Relaxed crystal structures

SbTe5 (P2/m), relaxed in r2SCAN+rVV10:
{"group": "P2/m", "cell": {"a": 6.067, "b": 4.423, "c": 7.123, "beta": 95.94}, "sites": [["Sb", "1a", 0, 0, 0], ["Te", "1f", 0, 0.5, 0.5], ["Te", "2m", 0.3078, 0, 0.6839], ["Te", "2n", 0.3032, 0.5, 0.1796]]}

Sb7Te (R3m), relaxed in r2SCAN+rVV10:
{"group": "R3m", "cell": {"a": 8.704, "c": 11.141}, "sites": [["Te", "3a", 0, 0, 0.236], ["Sb", "9b", 0.4993, 0.5007, 0.2179], ["Sb", "3a", 0, 0, 0.7474], ["Sb", "9b", 0.504, 0.496, 0.7452]]}

Sb7Te (P3m1), relaxed in r2SCAN+rVV10:
{"group": "P3m1", "cell": {"a": 8.172, "c": 4.594}, "sites": [["Te", "1a", 0, 0, 0.69], ["Sb", "3d", 0.5002, 0.4998, 0.7073], ["Sb", "1c", "2/3", "1/3", 0.3435], ["Sb", "3d", 0.1742, 0.8258, 0.336]]}

Sb7Te (C2/m), relaxed in r2SCAN+rVV10:
{"group": "C2/m", "cell": {"a": 13.073, "b": 4.371, "c": 8.718, "beta": 109.17}, "sites": [["Sb", "2a", 0, 0, 0], ["Sb", "4i", 0.2486, 0, 0.1252], ["Sb", "4i", 0.2556, 0, 0.6289], ["Sb", "4i", 0.4999, 0, 0.7563], ["Te", "2c", 0, 0, 0.5]]}

Sb (Cmce), no spin, relaxed in r2SCAN+rVV10:
{"group": "Cmce", "cell": {"a": 4.29, "b": 12.311, "c": 4.83}, "sites": [["Sb", "8f", 0, 0.1145, 0.0496]]}

Sb2Te (R-3m), relaxed in r2SCAN+rVV10:
{"group": "R-3m", "cell": {"a": 4.252, "c": 56.738}, "sites": [["Te", "3a", 0, 0, 0], ["Sb", "6c", 0, 0, 0.2983], ["Te", "6c", 0, 0, 0.3986], ["Sb", "6c", 0, 0, 0.1121], ["Sb", "6c", 0, 0, 0.1938]]}

Sb7Te (R-3m), relaxed in r2SCAN+rVV10:
{"group": "R-3m", "cell": {"a": 8.395, "c": 25.509}, "sites": [["Te", "6c", 0, 0, 0.2837], ["Sb", "18h", 0.4995, 0.5005, 0.2852], ["Sb", "6c", 0, 0, 0.1104], ["Sb", "18h", 0.4918, 0.5082, 0.113]]}

Sb7Te (P3m1), relaxed in r2SCAN+rVV10:
{"group": "P3m1", "cell": {"a": 4.257, "c": 15.556}, "sites": [["Sb", "1a", 0, 0, 0], ["Sb", "1b", "1/3", "2/3", 0.1082], ["Sb", "1c", "2/3", "1/3", 0.2334], ["Te", "1a", 0, 0, 0.3471], ["Sb", "1b", "1/3", "2/3", 0.4918], ["Sb", "1c", "2/3", "1/3", 0.5946], ["Sb", "1a", 0, 0, 0.7348], ["Sb", "1b", "1/3", "2/3", 0.8392]]}

Sb8Te (P-3m1), relaxed in r2SCAN+rVV10:
{"group": "P-3m1", "cell": {"a": 4.393, "c": 32.24}, "sites": [["Te", "2d", "1/3", "2/3", 0.0351], ["Sb", "2c", 0, 0, 0.0863], ["Sb", "2d", "2/3", "1/3", 0.1433], ["Sb", "2d", "1/3", "2/3", 0.1923], ["Sb", "2c", 0, 0, 0.2526], ["Sb", "2d", "2/3", "1/3", 0.3005], ["Sb", "2d", "1/3", "2/3", 0.364], ["Sb", "2c", 0, 0, 0.4113], ["Sb", "2d", "2/3", "1/3", 0.4764]]}

Sb7Te (R-3m), relaxed in r2SCAN+rVV10:
{"group": "R-3m", "cell": {"a": 8.806, "c": 21.555}, "sites": [["Te", "6c", 0, 0, 0.3809], ["Sb", "18h", 0.4981, 0.5019, 0.3816], ["Sb", "6c", 0, 0, 0.1209], ["Sb", "18h", 0.5064, 0.4936, 0.1206]]}

Sb8Te (C2/m), relaxed in r2SCAN+rVV10:
{"group": "C2/m", "cell": {"a": 7.962, "b": 4.306, "c": 32.892, "beta": 87.4}, "sites": [["Te", "4i", 0.2669, 0, 0.0409], ["Sb", "4i", 0.6476, 0, 0.0932], ["Sb", "4i", 0.926, 0, 0.1487], ["Sb", "4i", 0.2921, 0, 0.2003], ["Sb", "4i", 0.5622, 0, 0.2575], ["Sb", "4i", 0.923, 0, 0.3085], ["Sb", "4i", 0.1917, 0, 0.3661], ["Sb", "4i", 0.5516, 0, 0.417], ["Sb", "4i", 0.8201, 0, 0.4746]]}

Sb7Te (R3m), relaxed in r2SCAN+rVV10:
{"group": "R3m", "cell": {"a": 8.502, "c": 36.296}, "sites": [["Sb", "3a", 0, 0, 0], ["Sb", "9b", 0.4925, 0.5075, -0.0029], ["Te", "3a", 0, 0, 0.7127], ["Sb", "9b", 0.5016, 0.4984, 0.7088], ["Sb", "3a", 0, 0, 0.4384], ["Sb", "9b", 0.4955, 0.5045, 0.4364], ["Te", "3a", 0, 0, 0.1536], ["Sb", "9b", 0.5013, 0.4987, 0.1472], ["Sb", "3a", 0, 0, 0.8771], ["Sb", "9b", 0.4957, 0.5043, 0.8772], ["Te", "3a", 0, 0, 0.5902], ["Sb", "9b", 0.4999, 0.5001, 0.5882]]}

Sb7Te (R3m), relaxed in vdW-DF-cx:
{"group": "R3m", "cell": {"a": 8.482, "c": 35.647}, "sites": [["Sb", "3a", 0, 0, 0], ["Sb", "9b", 0.4888, 0.5112, -0.0037], ["Te", "3a", 0, 0, 0.7118], ["Sb", "9b", 0.5011, 0.4989, 0.7113], ["Sb", "3a", 0, 0, 0.4397], ["Sb", "9b", 0.4944, 0.5056, 0.4374], ["Te", "3a", 0, 0, 0.1542], ["Sb", "9b", 0.5008, 0.4992, 0.1507], ["Sb", "3a", 0, 0, 0.8785], ["Sb", "9b", 0.4962, 0.5038, 0.8791], ["Te", "3a", 0, 0, 0.5942], ["Sb", "9b", 0.4992, 0.5008, 0.592]]}

Sb7Te (P3m1), relaxed in LDA:
{"group": "P3m1", "cell": {"a": 8.031, "c": 4.315}, "sites": [["Te", "1a", 0, 0, 0.7], ["Sb", "3d", 0.5005, 0.4995, 0.7151], ["Sb", "1c", "2/3", "1/3", 0.3141], ["Sb", "3d", 0.1726, 0.8274, 0.3096]]}
